Relaxed point defects in Al17P18H3 (Cm)

Each is one defect in a periodic cell, named by the atoms that it adds and removes. Nearby atoms may have rearranged, and its site needn't be the most stable one. Unless it was free, the lattice is the bulk crystal's, which may come from another functional.

One interstitial P atom (Al34H6P37, charge -1), loosely relaxed in r2SCAN:
77
Lattice="-10.073 5.8194 -0.0206 -10.073 -5.8194 -0.0206 -3.3319 5.8194 12.7483" pbc="T T T"
Al -13.447 -3.848 0.023
Al -3.41 -1.918 0.045
Al -10.024 -1.848 0.005
Al -13.428 0.031 -0.017
Al -6.687 0.044 -0.005
Al -10.029 1.941 -0.016
H -9.973 5.861 1.21
P -16.805 1.982 2.332
P -6.689 3.917 2.304
P -10.068 -1.891 2.387
P -13.442 0.026 2.363
P -6.679 0.06 2.379
P -10.103 1.975 2.351
P -3.33 1.969 2.416
P -13.459 3.918 2.395
P -10.058 5.844 2.623
Al -7.862 1.998 3.119
Al -14.56 -1.913 3.156
Al -7.829 -1.845 3.193
Al -17.812 0.01 3.183
Al -11.201 0.044 3.179
Al -14.584 1.961 3.158
Al -11.239 3.869 3.232
Al -11.19 -3.793 3.263
Al -4.456 0.058 3.285
P -8.133 2.415 5.388
P -11.295 0.082 5.549
P -8.224 0.213 5.497
P -17.976 3.338 5.454
H -6.781 0.113 5.636
P -14.557 1.976 5.558
P -4.441 3.892 5.576
P -11.323 3.976 5.599
P -7.828 5.652 5.58
P -14.627 5.936 5.589
P -11.111 7.893 5.63
H -16.952 4.152 6.002
Al -13.551 4.026 6.321
Al -13.376 7.737 6.303
Al -9.943 -1.69 6.37
Al -13.473 0.034 6.364
Al -16.728 1.642 6.39
Al -10.217 2.044 6.372
Al -6.629 3.814 6.424
Al -10.087 5.865 6.358
H -16.773 5.9 7.528
P -16.764 1.933 8.746
P -10.071 1.982 8.749
P -20.112 3.94 8.725
P -13.421 3.915 8.72
P -13.378 7.782 8.713
P -13.392 0.021 8.767
P -6.687 3.875 8.781
P -10.041 5.845 8.756
P -16.753 5.851 8.943
Al -14.519 1.974 9.492
Al -11.182 3.918 9.55
Al -4.437 3.889 9.51
Al -11.148 7.805 9.529
Al -11.139 0.043 9.635
Al -7.858 1.99 9.6
Al -17.904 3.868 9.551
Al -7.804 5.826 9.563
Al -14.461 5.859 9.556
P -14.578 2.132 11.878
P -17.853 3.9 11.925
P -11.132 3.918 11.943
P -21.327 5.859 11.94
P -14.507 5.865 11.938
P -7.778 5.854 11.947
P -11.127 7.81 11.925
P -14.61 9.583 11.874
P -17.893 7.793 11.953
H -13.767 1.04 12.275
H -13.86 10.685 12.312
Al -20.128 4.006 12.651
Al -20.156 7.71 12.695

One interstitial P atom (Al34H6P37, charge -3), loosely relaxed in r2SCAN:
77
Lattice="-10.073 5.8194 -0.0206 -10.073 -5.8194 -0.0206 -3.3319 5.8194 12.7483" pbc="T T T"
Al -3.2 -1.737 0.074
Al -3.244 1.756 0.067
H -9.919 5.819 1.146
P -10.108 -1.955 2.315
P -13.476 -0.009 2.263
P -16.785 1.906 2.254
P -10.102 1.935 2.32
P -6.714 3.894 2.274
P -6.696 -0.012 2.379
P -3.349 1.894 2.44
P -13.42 3.917 2.425
P -10.057 5.809 2.574
Al -7.847 -1.981 3.047
Al -14.565 -1.939 3.102
Al -11.241 -0.005 3.096
Al -14.557 1.932 3.094
Al -7.843 1.967 3.051
Al -11.21 -3.858 3.207
Al -17.831 -0.008 3.16
Al -11.209 3.843 3.207
Al -4.462 -0.005 3.319
P -18.018 3.706 5.434
P -11.198 0.001 5.512
P -14.529 1.952 5.514
P -7.94 2.114 5.457
P -4.461 3.873 5.54
P -11.192 3.885 5.578
P -14.66 5.825 5.617
P -7.805 5.825 5.571
P -11.202 7.753 5.58
H -17.279 4.825 5.849
H -7.147 1.012 5.859
Al -13.469 3.958 6.315
Al -13.474 7.686 6.323
Al -10.142 -1.946 6.397
Al -13.435 -0.001 6.363
Al -16.747 1.909 6.367
Al -10.134 1.941 6.4
Al -6.68 3.914 6.394
Al -10.056 5.817 6.373
H -16.608 5.806 7.53
P -13.404 -0.024 8.742
P -16.817 1.97 8.733
P -20.186 3.859 8.741
P -13.433 3.878 8.713
P -13.441 7.74 8.718
P -10.104 1.915 8.759
P -6.75 3.816 8.757
P -10.056 5.801 8.753
P -16.796 5.808 8.939
Al -14.559 1.924 9.475
Al -11.193 3.859 9.533
Al -4.504 3.867 9.533
Al -7.786 5.803 9.531
Al -11.206 7.739 9.542
Al -14.519 5.81 9.583
Al -17.993 3.892 9.727
Al -11.151 -0.02 9.81
Al -7.924 1.89 9.79
P -19.158 5.867 11.265
P -14.516 1.995 11.857
P -11.156 3.846 11.926
P -14.629 5.827 11.945
P -7.802 5.82 11.923
P -11.166 7.771 11.931
P -14.484 9.685 11.88
P -17.757 3.572 12.057
P -21.869 5.781 12.097
P -17.735 8.109 12.078
H -13.338 10.739 12.138
H -13.493 0.969 12.154
Al -20.142 4.074 12.537
Al -17.042 5.837 12.538
Al -20.14 7.569 12.555
Al -13.433 3.918 12.654
Al -10.039 5.81 12.706
Al -13.446 7.742 12.654

One interstitial P atom (Al34H6P37, charge +2, atomic moments summing to 0.5 μB), loosely relaxed in r2SCAN:
77
Lattice="-10.073 5.8194 -0.0206 -10.073 -5.8194 -0.0206 -3.3319 5.8194 12.7483" pbc="T T T"
Al -13.477 0.001 -0.024
Al -3.42 1.917 -0.007
H -9.952 5.814 1.128
P -10.12 -1.942 2.312
P -6.764 -0.038 2.331
P -16.806 1.915 2.292
P -10.108 1.934 2.337
P -13.451 3.869 2.347
P -6.726 3.894 2.332
P -13.451 0.013 2.355
P -3.381 1.956 2.365
P -10.086 5.815 2.536
Al -4.514 0.005 3.005
Al -7.846 1.945 2.988
Al -11.23 -3.842 3.147
Al -7.885 -1.999 3.056
Al -14.572 -1.916 3.125
Al -11.213 -0.005 3.135
Al -14.593 1.943 3.126
Al -17.875 0.002 3.152
Al -11.229 3.843 3.16
P -7.793 2.116 5.397
P -18.052 3.68 5.423
P -14.473 5.954 5.384
P -11.18 0.018 5.528
P -14.573 1.984 5.523
P -11.201 3.897 5.547
P -4.453 3.952 5.541
P -7.86 5.857 5.545
P -11.172 7.766 5.525
H -17.362 4.852 5.85
P -6.278 0.819 6.243
Al -3.287 2.055 6.344
Al -10.142 -1.935 6.384
Al -13.42 0.062 6.35
Al -16.792 1.911 6.352
Al -10.103 1.927 6.379
Al -13.461 3.881 6.351
Al -6.676 4.022 6.352
Al -10.083 5.83 6.372
H -5.788 1.676 7.256
H -16.993 5.515 7.704
P -13.44 -0.008 8.732
P -16.832 1.912 8.72
P -10.109 1.904 8.738
P -6.76 3.833 8.717
P -20.208 3.863 8.734
P -13.457 3.874 8.707
P -10.103 5.804 8.742
P -13.476 7.725 8.69
P -16.876 5.717 9.133
Al -14.585 1.93 9.459
Al -11.209 3.864 9.522
Al -4.508 3.866 9.467
Al -7.861 5.786 9.526
Al -11.237 7.738 9.532
Al -11.216 -0.019 9.638
Al -7.922 1.963 9.616
Al -18.035 3.724 9.649
Al -14.523 5.789 9.576
P -14.632 2.085 11.833
P -14.649 9.549 11.828
P -11.185 3.861 11.902
P -21.401 5.819 11.939
P -14.563 5.83 11.936
P -7.841 5.812 11.914
P -11.186 7.77 11.914
P -17.94 3.855 11.998
P -17.936 7.762 11.951
H -13.813 1 12.225
H -13.911 10.671 12.238
Al -10.133 1.85 12.667
Al -13.412 3.92 12.686
Al -6.771 3.875 12.737
Al -20.219 3.964 12.658
Al -10.088 5.809 12.673
Al -13.409 7.729 12.702

One interstitial P atom (Al34H6P37, charge -2, atomic moments summing to 0.4 μB), loosely relaxed in r2SCAN:
77
Lattice="-10.073 5.8194 -0.0206 -10.073 -5.8194 -0.0206 -3.3319 5.8194 12.7483" pbc="T T T"
Al -3.17 -1.747 0.063
Al -3.274 1.758 0.052
H -10.042 5.8 1.16
P -10.107 -1.958 2.322
P -13.474 -0.01 2.285
P -16.788 1.921 2.276
P -10.105 1.933 2.328
P -6.714 3.885 2.293
P -6.696 -0.015 2.385
P -3.353 1.892 2.426
P -13.423 3.914 2.408
P -10.07 5.807 2.576
Al -7.853 -1.968 3.067
Al -14.56 -1.947 3.108
Al -17.839 -0.007 3.141
Al -11.234 -0.007 3.108
Al -14.553 1.937 3.099
Al -7.848 1.956 3.061
Al -11.22 -3.853 3.217
Al -11.218 3.834 3.217
Al -4.463 -0.007 3.319
P -18.013 3.721 5.447
P -11.194 0.006 5.521
P -14.529 1.958 5.511
P -7.934 2.11 5.463
P -4.456 3.869 5.535
P -11.195 3.886 5.585
P -14.669 5.827 5.619
P -7.814 5.827 5.552
P -11.2 7.761 5.589
H -7.134 1.014 5.873
H -17.262 4.832 5.864
Al -13.438 0 6.339
Al -16.75 1.908 6.346
Al -13.473 3.965 6.31
Al -13.474 7.682 6.322
Al -10.135 -1.937 6.402
Al -10.127 1.945 6.4
Al -6.678 3.921 6.368
Al -10.059 5.821 6.37
H -16.727 5.806 7.57
P -13.411 -0.021 8.718
P -16.808 1.959 8.717
P -6.733 3.838 8.735
P -13.436 3.88 8.708
P -13.434 7.739 8.718
P -10.093 1.922 8.768
P -20.171 3.866 8.754
P -10.051 5.806 8.751
P -16.813 5.815 8.983
Al -14.552 1.925 9.451
Al -11.196 3.868 9.524
Al -4.492 3.865 9.517
Al -7.788 5.805 9.53
Al -11.202 7.739 9.547
Al -14.516 5.813 9.579
Al -11.178 -0.018 9.725
Al -7.899 1.958 9.738
Al -17.972 3.855 9.69
P -19.257 5.954 11.427
P -14.531 2.009 11.843
P -11.163 3.86 11.918
P -14.625 5.82 11.946
P -7.801 5.797 11.921
P -11.166 7.739 11.934
P -14.455 9.684 11.866
P -17.772 3.594 12.024
P -21.739 5.719 12.022
P -17.67 8.072 12.029
H -13.273 10.653 12.061
H -13.574 0.982 12.151
Al -20.125 3.982 12.595
Al -17.011 5.82 12.597
Al -20.107 7.688 12.622
Al -13.426 3.925 12.671
Al -10.034 5.799 12.722
Al -13.44 7.726 12.668

One interstitial H atom (Al34H7P36, charge +1), loosely relaxed in r2SCAN:
77
Lattice="-10.073 5.8194 -0.0206 -10.073 -5.8194 -0.0206 -3.3319 5.8194 12.7483" pbc="T T T"
Al -3.408 -1.962 -0.005
Al -3.396 1.926 -0.005
H -9.921 5.803 1.149
P -10.082 -1.956 2.336
P -16.774 1.901 2.314
P -10.079 1.909 2.338
P -13.422 3.847 2.348
P -6.704 3.871 2.336
P -13.428 -0.025 2.357
P -6.722 -0.023 2.388
P -3.351 1.923 2.368
P -10.059 5.795 2.555
Al -14.554 -1.958 3.139
Al -7.838 -1.994 3.08
Al -4.462 -0.023 3.1
Al -14.551 1.914 3.139
Al -7.837 1.951 3.085
Al -11.205 -3.857 3.169
Al -17.842 -0.02 3.17
Al -11.192 -0.021 3.151
Al -11.203 3.814 3.172
P -11.185 -0.011 5.543
P -14.527 1.929 5.535
P -7.925 2.108 5.476
P -18 3.691 5.451
P -14.334 5.808 5.465
P -11.16 7.751 5.55
P -11.162 3.867 5.554
P -4.46 3.867 5.556
P -7.817 5.815 5.569
H -7.225 0.98 5.935
H -17.331 4.845 5.902
H -15.641 5.816 5.946
Al -10.117 -1.947 6.389
Al -13.421 -0.016 6.355
Al -16.747 1.884 6.357
Al -10.115 1.92 6.388
Al -3.301 1.971 6.376
Al -13.377 3.824 6.359
Al -6.682 3.92 6.376
Al -10.055 5.807 6.374
H -16.793 5.792 7.542
P -13.405 -0.023 8.742
P -16.787 1.92 8.726
P -20.154 3.873 8.739
P -13.405 3.859 8.727
P -6.715 3.852 8.744
P -13.409 7.73 8.723
P -10.084 1.9 8.757
P -10.064 5.797 8.752
P -16.787 5.796 8.951
Al -14.54 1.923 9.47
Al -4.467 3.855 9.484
Al -7.824 5.798 9.542
Al -11.172 7.743 9.548
Al -7.87 1.966 9.587
Al -17.94 3.81 9.573
Al -11.168 3.856 9.552
Al -14.482 5.796 9.553
Al -11.181 -0.022 9.655
P -14.599 2.076 11.848
P -14.613 9.53 11.844
P -17.894 3.863 11.939
P -11.142 3.855 11.937
P -14.53 5.812 11.924
P -7.809 5.806 11.933
P -17.901 7.747 11.933
P -11.14 7.763 11.933
P -21.371 5.808 11.957
H -13.79 0.99 12.247
H -13.873 10.654 12.265
Al -13.377 3.912 12.705
Al -20.164 3.961 12.662
Al -16.777 5.805 12.718
Al -10.05 5.807 12.725
Al -20.166 7.652 12.661
Al -13.371 7.705 12.708

One interstitial H atom (Al34H7P36, charge -1), loosely relaxed in r2SCAN:
77
Lattice="-10.073 5.8194 -0.0206 -10.073 -5.8194 -0.0206 -3.3319 5.8194 12.7483" pbc="T T T"
Al -13.438 -3.858 -0.011
Al -6.765 0.006 0
Al -13.433 3.869 -0.01
Al -9.937 -1.589 0.053
Al -9.925 1.574 0.065
H -9.158 0.002 0.626
H -9.976 5.822 1.176
P -16.806 1.929 2.325
P -6.734 3.886 2.347
P -10.12 -1.946 2.395
P -13.452 -0.004 2.364
P -6.711 -0.006 2.4
P -10.117 1.946 2.404
P -3.391 1.93 2.402
P -13.465 3.884 2.382
P -10.088 5.816 2.585
Al -7.864 -1.949 3.102
Al -7.86 1.947 3.102
Al -11.25 -3.844 3.206
Al -14.577 -1.938 3.158
Al -17.862 0 3.186
Al -11.21 0.002 3.189
Al -14.576 1.937 3.157
Al -11.25 3.844 3.211
Al -4.484 0 3.282
P -7.916 2.103 5.494
P -18.002 3.73 5.476
P -11.217 0.009 5.58
P -14.531 1.953 5.554
P -11.192 3.885 5.586
P -4.462 3.882 5.576
P -14.65 5.827 5.593
P -7.821 5.836 5.59
P -11.198 7.765 5.583
H -7.096 1.015 5.882
H -17.248 4.84 5.882
Al -13.466 3.965 6.303
Al -13.466 7.686 6.303
Al -10.132 -1.932 6.389
Al -13.452 0.005 6.405
Al -16.752 1.916 6.369
Al -10.118 1.938 6.39
Al -6.686 3.927 6.385
Al -10.072 5.824 6.373
H -16.876 5.822 7.495
P -16.79 1.944 8.75
P -20.171 3.888 8.737
P -13.421 3.875 8.691
P -13.422 7.745 8.69
P -13.444 -0.01 8.806
P -10.092 1.92 8.759
P -6.717 3.866 8.766
P -10.056 5.813 8.752
P -16.825 5.816 8.904
Al -11.194 3.878 9.529
Al -14.519 5.812 9.475
Al -11.196 7.752 9.53
Al -14.545 1.972 9.552
Al -7.881 1.979 9.605
Al -17.957 3.839 9.581
Al -4.472 3.832 9.574
Al -7.82 5.816 9.582
Al -11.195 -0.003 9.658
P -14.683 5.819 11.812
P -14.553 2.226 11.926
P -17.931 3.873 11.948
P -11.115 3.865 11.894
P -11.113 7.788 11.895
P -14.541 9.404 11.93
P -21.364 5.83 11.961
P -7.789 5.827 11.967
P -17.927 7.782 11.954
H -13.838 1.066 12.3
H -13.847 10.564 12.311
Al -20.187 3.969 12.666
Al -16.838 5.821 12.716
Al -20.184 7.685 12.665

Al in place of one P atom (Al35H6P35, charge +2), loosely relaxed in r2SCAN:
76
Lattice="-10.073 5.8194 -0.0206 -10.073 -5.8194 -0.0206 -3.3319 5.8194 12.7483" pbc="T T T"
Al -3.431 -1.975 -0.007
Al -10.017 1.877 0.029
Al -3.421 1.935 -0.008
H -9.954 5.768 1.167
P -10.1 -1.983 2.328
P -6.678 -0.13 2.264
P -13.439 -0.02 2.341
P -16.823 1.847 2.31
P -6.714 3.839 2.259
P -10.003 1.88 2.437
P -3.367 1.911 2.362
P -13.434 3.807 2.352
P -10.084 5.765 2.576
Al -14.582 -1.958 3.049
Al -7.849 -2.02 3.046
Al -4.452 -0.053 3.095
Al -11.202 -0.04 3.111
Al -7.694 1.847 3.058
Al -14.602 1.893 3.117
Al -11.224 -3.877 3.164
Al -17.86 -0.099 3.152
Al -11.221 3.772 3.166
Al -6.38 1.582 5.251
P -18.035 3.681 5.426
P -11.264 -0.076 5.518
P -14.62 1.895 5.52
P -4.539 3.765 5.499
P -14.637 5.902 5.469
P -11.163 7.73 5.547
P -11.344 3.904 5.553
P -7.881 5.654 5.57
H -17.257 4.753 5.919
Al -16.847 1.809 6.327
Al -13.626 3.897 6.34
Al -13.374 7.703 6.333
Al -13.521 -0.046 6.359
Al -20.201 3.846 6.39
Al -10.113 5.775 6.403
Al -10.663 1.919 6.522
H -7.088 2.333 6.623
Al -6.615 3.997 6.632
H -16.725 5.811 7.502
P -13.442 -0.019 8.737
P -16.838 1.935 8.691
P -20.179 3.87 8.741
P -13.481 3.879 8.702
P -13.439 7.734 8.706
P -10.101 1.921 8.755
P -10.096 5.795 8.765
P -6.709 3.927 8.924
P -16.804 5.821 8.914
Al -14.598 1.933 9.453
Al -17.956 3.836 9.547
Al -11.24 3.872 9.538
Al -11.214 7.74 9.547
Al -11.208 -0.029 9.642
Al -7.864 1.978 9.595
Al -4.435 3.854 9.565
Al -14.514 5.821 9.58
Al -7.869 5.863 9.596
P -14.635 2.072 11.828
P -11.193 3.826 11.903
P -17.899 3.869 11.906
P -21.417 5.795 11.931
P -14.539 5.832 11.95
P -17.945 7.74 11.935
P -11.152 7.745 11.921
P -14.601 9.516 11.915
P -7.817 5.809 11.95
H -13.822 0.982 12.222
H -13.9 10.653 12.347
Al -20.175 3.955 12.603
Al -13.416 3.902 12.694
Al -16.796 5.807 12.7
Al -10.066 5.766 12.653
Al -20.214 7.633 12.653

Al in place of one P atom (Al35H6P35, charge +4), loosely relaxed in r2SCAN:
76
Lattice="-10.073 5.8194 -0.0206 -10.073 -5.8194 -0.0206 -3.3319 5.8194 12.7483" pbc="T T T"
Al -10.092 -1.921 -0.018
Al -13.467 0.032 -0.01
Al -3.412 1.97 0.049
Al -3.449 -1.927 0.071
H -9.985 5.861 1.177
Al -7.794 2.084 1.706
P -6.686 3.987 2.333
P -10.134 -1.958 2.354
P -13.472 0.034 2.376
P -16.798 1.961 2.35
P -3.38 1.959 2.416
P -13.48 3.898 2.418
P -10.078 1.934 2.454
P -6.83 0.09 2.619
P -10.097 5.834 2.587
Al -7.927 -2.002 3.135
Al -11.246 -3.84 3.234
Al -14.544 -1.924 3.155
Al -11.268 -0.072 3.164
Al -4.47 0.048 3.218
Al -17.895 0.052 3.182
Al -14.588 1.958 3.2
Al -11.259 3.896 3.237
Al -8.408 1.39 4.306
P -18.029 3.753 5.505
P -11.208 -0.024 5.555
P -14.557 1.944 5.578
P -11.168 3.881 5.602
P -4.459 3.854 5.573
P -14.352 5.835 5.566
P -7.862 5.83 5.584
P -11.173 7.759 5.61
H -17.341 4.903 5.939
H -15.69 5.894 6.03
Al -13.452 0.019 6.399
Al -16.769 1.925 6.401
Al -10.169 1.916 6.406
Al -13.401 3.828 6.415
Al -20.213 3.874 6.434
Al -10.085 5.824 6.447
Al -13.369 7.796 6.443
Al -6.517 4.227 6.552
H -16.828 5.925 7.534
P -13.412 0.011 8.774
P -16.802 1.943 8.76
P -10.048 1.939 8.754
P -20.163 3.912 8.801
P -13.415 3.876 8.77
P -6.725 3.893 8.83
P -10.075 5.821 8.826
P -13.428 7.771 8.811
P -16.791 5.839 8.94
Al -14.557 1.947 9.501
Al -11.182 7.78 9.516
Al -7.864 1.972 9.637
Al -17.928 3.853 9.566
Al -11.187 3.874 9.574
Al -4.458 3.906 9.561
Al -14.497 5.811 9.569
Al -7.845 5.852 9.612
Al -11.186 0.036 9.66
P -14.636 2.074 11.875
P -17.867 3.902 11.93
P -14.56 5.802 11.948
P -14.645 9.593 11.928
P -11.19 3.87 11.972
P -7.833 5.85 12.015
P -21.43 5.885 11.961
P -17.922 7.791 11.976
P -11.162 7.819 12.059
H -13.835 0.982 12.283
H -13.844 10.656 12.381
Al -20.085 4.165 12.636
Al -10.064 5.764 12.723
Al -20.183 7.694 12.7
Al -13.487 7.706 12.696

Al in place of one P atom (Al35H6P35, charge -2), loosely relaxed in r2SCAN:
76
Lattice="-10.073 5.8194 -0.0206 -10.073 -5.8194 -0.0206 -3.3319 5.8194 12.7483" pbc="T T T"
Al -10.026 1.891 0.018
Al -3.435 1.928 0.015
Al -13.489 3.86 0.004
H -10.004 5.789 1.165
P -10.105 -1.969 2.328
P -6.696 -0.088 2.293
P -16.792 1.865 2.308
P -6.704 3.835 2.327
P -13.398 -0.021 2.362
P -9.979 1.919 2.407
P -3.392 1.909 2.387
P -13.414 3.852 2.378
P -10.08 5.791 2.576
Al -7.843 -2.01 3.065
Al -14.557 1.91 3.139
Al -11.247 -3.862 3.193
Al -14.565 -1.939 3.169
Al -17.851 -0.067 3.179
Al -11.15 0.006 3.192
Al -4.494 -0.044 3.234
Al -11.191 3.791 3.245
Al -7.692 1.879 3.28
P -18.052 3.579 5.424
P -14.541 1.948 5.53
P -14.739 5.813 5.544
P -11.117 0.081 5.574
P -11.185 3.837 5.609
P -4.538 3.927 5.565
P -7.853 5.733 5.57
P -11.276 7.76 5.564
Al -7.35 1.143 5.695
H -17.429 4.795 5.852
Al -10.161 -1.944 6.345
Al -13.395 0.006 6.319
Al -16.774 1.811 6.315
Al -3.49 1.892 6.271
Al -6.912 3.665 6.323
Al -13.478 3.97 6.263
Al -10.114 5.811 6.326
Al -9.729 2.016 6.41
H -6.328 2.075 6.585
H -17.181 6.039 7.411
P -13.438 -0.029 8.737
P -16.824 1.921 8.697
P -20.189 3.861 8.717
P -13.46 3.884 8.675
P -6.793 3.858 8.74
P -10.104 5.803 8.732
P -13.476 7.729 8.666
P -10.111 1.912 8.8
P -16.857 5.79 8.903
Al -14.57 1.94 9.425
Al -4.538 3.844 9.449
Al -17.957 3.837 9.547
Al -11.228 3.85 9.515
Al -14.578 5.804 9.497
Al -7.852 5.799 9.524
Al -11.242 7.74 9.508
Al -11.202 -0.014 9.634
Al -7.897 1.946 9.629
P -14.645 2.094 11.824
P -14.624 9.517 11.84
P -11.184 3.839 11.906
P -17.911 3.864 11.927
P -21.371 5.784 11.945
P -14.531 5.842 11.906
P -7.811 5.802 11.915
P -11.154 7.743 11.903
P -17.917 7.75 11.98
H -13.822 1.013 12.228
H -13.906 10.651 12.241
Al -20.174 3.933 12.671
Al -13.413 3.928 12.698
Al -16.773 5.801 12.715
Al -10.058 5.772 12.69
Al -20.191 7.644 12.659

Al in place of one P atom (Al35H6P35, charge -4), relaxed in r2SCAN:
76
Lattice="-10.073 5.8194 -0.0206 -10.073 -5.8194 -0.0206 -3.3319 5.8194 12.7483" pbc="T T T"
Al -3.432 -1.965 0.008
Al -6.769 -0.037 0.045
Al -10.082 1.864 0.03
Al -3.455 1.939 0.009
Al -6.787 3.917 0.014
H -10.009 5.852 1.188
P -10.14 -2 2.33
P -13.459 -0.051 2.337
P -16.812 1.847 2.302
P -6.82 -0.023 2.413
P -10.038 1.881 2.375
P -3.443 1.907 2.386
P -13.45 3.849 2.362
P -6.806 3.758 2.422
P -10.118 5.786 2.597
Al -7.865 -2.022 3.061
Al -14.575 1.899 3.131
Al -11.303 -3.874 3.245
Al -14.649 -1.949 3.186
Al -17.876 -0.087 3.203
Al -4.575 -0.059 3.185
Al -11.209 -0.008 3.175
Al -11.216 3.752 3.233
Al -7.861 1.89 3.768
P -18.087 3.558 5.422
P -11.128 0.079 5.539
P -14.544 1.927 5.527
P -14.666 5.724 5.493
P -11.166 3.813 5.592
P -4.586 3.968 5.563
P -7.884 5.726 5.588
P -11.402 7.756 5.613
H -17.338 4.665 5.875
Al -9.365 2.041 6.089
Al -10.234 -1.949 6.316
Al -13.369 -0.018 6.282
H -8.33 0.64 6.27
Al -6.661 1.05 6.28
Al -16.787 1.788 6.309
Al -6.948 3.603 6.345
Al -13.415 3.907 6.279
Al -10.169 5.82 6.307
Al -3.725 1.917 6.421
H -5.421 1.959 7.133
P -10.032 1.923 8.638
P -13.379 0.007 8.714
P -16.811 1.95 8.7
P -20.156 3.881 8.698
P -13.415 3.888 8.687
P -10.083 5.809 8.729
P -16.774 5.855 8.651
P -6.702 3.917 8.767
P -13.396 7.751 8.765
Al -14.545 1.948 9.406
Al -7.832 1.951 9.505
Al -11.155 3.807 9.483
Al -17.9 3.949 9.46
Al -4.469 3.892 9.477
Al -14.581 5.821 9.487
Al -7.835 5.813 9.537
Al -11.123 0.049 9.589
Al -11.17 7.756 9.56
P -14.657 2.08 11.812
P -11.175 3.839 11.903
P -17.928 3.873 11.888
P -21.332 5.784 11.92
P -14.554 5.804 11.892
P -7.858 5.81 11.943
P -17.903 7.75 11.9
P -14.628 9.524 11.856
P -11.175 7.74 11.952
H -13.848 0.988 12.215
H -13.899 10.627 12.345
Al -20.166 7.644 12.642
Al -13.413 3.902 12.698
Al -16.796 5.804 12.699

Al in place of one P atom (Al35H6P35, charge +1, atomic moments summing to 0.3 μB), loosely relaxed in r2SCAN:
76
Lattice="-10.073 5.8194 -0.0206 -10.073 -5.8194 -0.0206 -3.3319 5.8194 12.7483" pbc="T T T"
Al -3.434 -1.968 0.011
Al -10.04 1.867 0.019
Al -3.433 1.932 0.001
H -9.942 5.788 1.163
P -10.112 -1.991 2.322
P -6.719 -0.117 2.278
P -16.823 1.844 2.311
P -6.743 3.823 2.281
P -13.457 -0.035 2.353
P -10.056 1.878 2.412
P -3.39 1.908 2.372
P -13.454 3.824 2.37
P -10.091 5.768 2.57
Al -7.861 -2.027 3.047
Al -14.609 -1.966 3.089
Al -11.217 -0.055 3.14
Al -4.494 -0.043 3.129
Al -7.775 1.846 3.102
Al -14.602 1.893 3.13
Al -11.242 -3.881 3.169
Al -17.868 -0.098 3.159
Al -11.236 3.786 3.189
Al -6.487 1.544 5.274
P -18.048 3.661 5.425
P -11.239 -0.047 5.525
P -14.609 1.907 5.528
P -4.518 3.815 5.529
P -14.689 5.901 5.498
P -11.193 7.722 5.549
P -11.316 3.871 5.562
P -7.878 5.664 5.576
H -17.293 4.752 5.912
Al -16.834 1.813 6.329
Al -10.18 1.924 6.318
Al -13.577 3.895 6.329
Al -13.417 7.713 6.324
Al -10.155 -1.967 6.382
Al -13.461 -0.01 6.355
Al -10.127 5.761 6.378
Al -6.605 3.994 6.62
H -7.032 2.345 6.662
H -16.75 5.815 7.516
P -13.423 -0.009 8.738
P -16.83 1.938 8.697
P -10.083 1.917 8.7
P -20.181 3.868 8.727
P -13.466 3.879 8.699
P -13.445 7.737 8.707
P -10.096 5.794 8.753
P -6.707 3.928 8.922
P -16.809 5.83 8.929
Al -14.583 1.936 9.449
Al -17.961 3.838 9.545
Al -11.216 3.841 9.507
Al -11.214 7.74 9.538
Al -11.18 -0.001 9.618
Al -7.895 1.987 9.601
Al -4.433 3.87 9.557
Al -14.512 5.813 9.57
Al -7.87 5.861 9.59
P -14.644 2.066 11.829
P -11.188 3.82 11.89
P -17.911 3.866 11.912
P -21.397 5.795 11.918
P -14.548 5.814 11.942
P -17.934 7.743 11.947
P -11.168 7.743 11.917
P -14.61 9.519 11.911
P -7.832 5.809 11.953
H -13.833 0.975 12.219
H -13.883 10.635 12.363
Al -20.187 3.947 12.62
Al -13.411 3.891 12.69
Al -16.802 5.8 12.714
Al -10.084 5.765 12.663
Al -20.205 7.633 12.653

Al in place of one P atom (Al35H6P35, charge +3, atomic moments summing to 0.3 μB), loosely relaxed in r2SCAN:
76
Lattice="-10.073 5.8194 -0.0206 -10.073 -5.8194 -0.0206 -3.3319 5.8194 12.7483" pbc="T T T"
Al -13.471 -3.846 0
Al -10.068 -1.898 -0.015
Al -13.455 0.028 -0.003
Al -10.131 1.904 -0.016
Al -3.43 -1.929 0.052
H -9.99 5.855 1.176
Al -7.775 2.056 1.913
P -6.661 4.017 2.315
P -10.101 -1.947 2.363
P -13.453 0.03 2.384
P -6.716 0.018 2.435
P -10.091 1.948 2.444
P -16.807 1.974 2.36
P -3.358 1.973 2.391
P -13.447 3.886 2.401
P -10.087 5.839 2.587
Al -7.884 -1.935 3.146
Al -11.229 -3.827 3.22
Al -14.539 -1.921 3.153
Al -11.238 -0.057 3.17
Al -4.44 0.042 3.161
Al -17.884 0.053 3.18
Al -14.586 1.959 3.177
Al -11.237 3.895 3.246
Al -8.701 0.9 4.491
P -18.019 3.752 5.522
P -14.382 5.858 5.522
P -11.196 0.032 5.576
P -14.572 1.955 5.561
P -11.216 3.93 5.613
P -4.476 3.87 5.574
P -7.885 5.807 5.582
P -11.186 7.796 5.598
H -15.73 5.964 5.943
H -17.266 4.826 6.037
Al -13.461 0.038 6.393
Al -16.785 1.891 6.385
Al -13.442 3.857 6.403
Al -10.113 5.856 6.443
Al -13.385 7.805 6.427
Al -10.145 -1.917 6.46
Al -10.123 2.02 6.45
Al -6.592 4.129 6.502
H -16.816 5.966 7.539
P -16.803 1.949 8.744
P -13.422 0.01 8.77
P -10.078 1.955 8.794
P -20.175 3.912 8.809
P -13.433 3.894 8.76
P -6.736 3.875 8.8
P -10.085 5.839 8.825
P -13.416 7.769 8.801
P -16.798 5.851 8.946
Al -14.559 1.956 9.493
Al -4.471 3.894 9.538
Al -17.933 3.858 9.559
Al -11.204 3.891 9.578
Al -14.504 5.827 9.581
Al -7.838 5.845 9.577
Al -11.184 7.786 9.592
Al -11.199 0.038 9.671
Al -7.884 1.979 9.653
P -14.614 2.095 11.867
P -17.866 3.908 11.922
P -14.634 9.585 11.902
P -11.175 3.879 11.958
P -14.545 5.824 11.955
P -7.789 5.846 11.96
P -21.423 5.878 11.968
P -17.923 7.786 11.99
P -11.141 7.805 12.116
H -13.816 1 12.272
H -13.863 10.672 12.338
Al -20.096 4.134 12.641
Al -10.005 5.751 12.731
Al -20.191 7.698 12.707
